Relaxed point defects in C3N2Be9 (I-4m2)

Each is one defect in a periodic cell, named by the atoms that it adds and removes. Nearby atoms may have rearranged, and its site needn't be the most stable one. Unless it was free, the lattice is the bulk crystal's, which may come from another functional.

One N vacancy (Be90C30N19, net moment 1 μB), relaxed in r2SCAN:
139
Lattice="8.9967 -2.9989 0 -2.9989 -8.9967 0 -4.4983 -16.4939 -10.565" pbc="T T T"
C -4.503 -25.491 -10.557
C 1.502 -22.49 -10.563
C -1.499 -19.493 -10.559
C 1.505 -19.49 -10.554
C -4.497 -16.493 -10.561
Be 0.005 -25.485 -9.463
Be -4.504 -23.989 -9.51
Be -1.501 -23.99 -9.514
Be 1.5 -23.99 -9.517
Be -6.005 -22.49 -9.467
Be -3 -22.496 -9.458
Be 0.001 -22.489 -9.455
Be 3.007 -22.494 -9.461
Be -4.498 -20.995 -9.517
Be -1.498 -20.993 -9.511
Be 1.506 -20.993 -9.503
Be -3.003 -19.498 -9.458
Be -4.496 -17.995 -9.497
Be -1.504 -17.997 -9.503
Be 1.503 -17.988 -9.506
Be 4.497 -17.991 -9.503
Be 0.002 -19.491 -9.445
Be 3.008 -19.491 -9.438
Be -3.007 -16.494 -9.44
Be -0.002 -16.494 -9.449
C -0.006 -23.981 -8.407
C -5.997 -20.993 -8.412
C -2.993 -21.004 -8.406
C 0.01 -20.987 -8.395
C 3.019 -20.997 -8.391
C -3.011 -18.004 -8.391
C 0 -17.993 -8.387
C 3.011 -17.98 -8.393
C -3.018 -14.989 -8.394
C -0.009 -15 -8.397
Be -4.492 -21.022 -7.412
Be -1.491 -21.002 -7.407
Be 1.527 -20.968 -7.403
Be -4.493 -18.107 -7.382
Be -1.521 -17.981 -7.403
Be 1.52 -18.004 -7.405
Be 4.493 -17.879 -7.387
Be -1.526 -15.018 -7.407
Be 1.492 -14.986 -7.409
Be 4.492 -14.966 -7.413
Be 2.995 -22.519 -7.228
Be -2.982 -19.535 -7.224
Be 0.008 -19.486 -7.212
Be 3.095 -19.486 -7.182
Be -3.094 -16.498 -7.183
Be -0.008 -16.5 -7.214
Be 2.983 -16.451 -7.226
Be -2.995 -13.468 -7.23
Be -0.003 -13.513 -7.223
Be 3.003 -13.477 -7.222
N -1.494 -19.503 -6.388
N 1.547 -19.484 -6.381
N -1.547 -16.502 -6.382
N 1.495 -16.484 -6.39
N 4.495 -16.364 -6.392
N -1.506 -13.523 -6.394
N 1.5 -13.495 -6.393
N 4.505 -13.467 -6.393
N -1.495 -10.627 -6.39
Be -1.523 -18.004 -5.283
Be 1.524 -17.986 -5.286
Be 4.49 -17.698 -5.296
Be -1.536 -15.007 -5.291
Be 1.493 -14.989 -5.28
Be 4.499 -14.921 -5.293
Be -1.5 -12.068 -5.292
Be 1.506 -11.999 -5.277
Be 4.535 -11.984 -5.286
Be -1.49 -9.294 -5.292
N 3.006 -17.969 -4.188
N -3.01 -14.975 -4.188
N -0.002 -14.993 -4.171
N 2.995 -14.983 -4.167
N -2.998 -11.995 -4.164
N 0.005 -12.006 -4.165
N 3.001 -11.996 -4.169
N 6.009 -12.017 -4.185
N -0.007 -9.023 -4.185
N 2.999 -8.998 -4.173
Be 6.01 -10.496 -3.376
Be -0.012 -7.499 -3.377
Be 2.995 -7.496 -3.351
Be 2.995 -16.483 -3.335
Be -3 -13.488 -3.331
Be 0.002 -13.496 -3.338
Be 2.997 -13.493 -3.336
Be -2.998 -10.503 -3.326
Be 0.004 -10.507 -3.329
Be 3.004 -10.498 -3.347
Be 1.497 -14.99 -3.154
Be 4.496 -14.996 -3.159
Be -1.497 -11.993 -3.158
Be 4.494 -12.003 -3.156
Be -1.499 -8.994 -3.17
Be 1.505 -9.004 -3.156
Be 4.493 -8.99 -3.16
Be -1.5 -6.002 -3.176
Be 1.504 -5.991 -3.162
Be 1.503 -11.999 -3.15
C 1.501 -13.494 -2.155
C 4.5 -13.496 -2.159
C -1.498 -10.496 -2.161
C 1.5 -10.498 -2.158
C 4.504 -10.496 -2.175
C -1.5 -7.498 -2.179
C 1.493 -7.498 -2.176
C 4.498 -7.495 -2.164
C 7.496 -7.498 -2.166
C 1.499 -4.498 -2.163
Be -2.997 -10.496 -1.1
Be -0.002 -10.497 -1.101
Be 3.001 -10.496 -1.109
Be 5.999 -10.497 -1.118
Be -1.5 -8.997 -1.054
Be 1.497 -8.997 -1.052
Be 4.501 -8.996 -1.059
Be -0.003 -7.497 -1.12
Be 2.999 -7.497 -1.115
Be 5.999 -7.496 -1.11
Be -1.501 -5.998 -1.066
Be 1.497 -5.999 -1.058
Be 4.499 -5.997 -1.052
Be 7.499 -5.997 -1.056
Be -0.001 -4.499 -1.109
Be 2.998 -4.499 -1.106
Be 6 -4.498 -1.102
Be 1.499 -2.999 -1.054
Be 1.5 -11.996 -1.045
Be 4.503 -11.995 -1.047
C 2.999 -8.996 -0.002
C 5.997 -8.995 -0.006
C -0.003 -6.001 -0.004
C 2.997 -5.999 -0.002
C 0.002 -3.001 -0.001
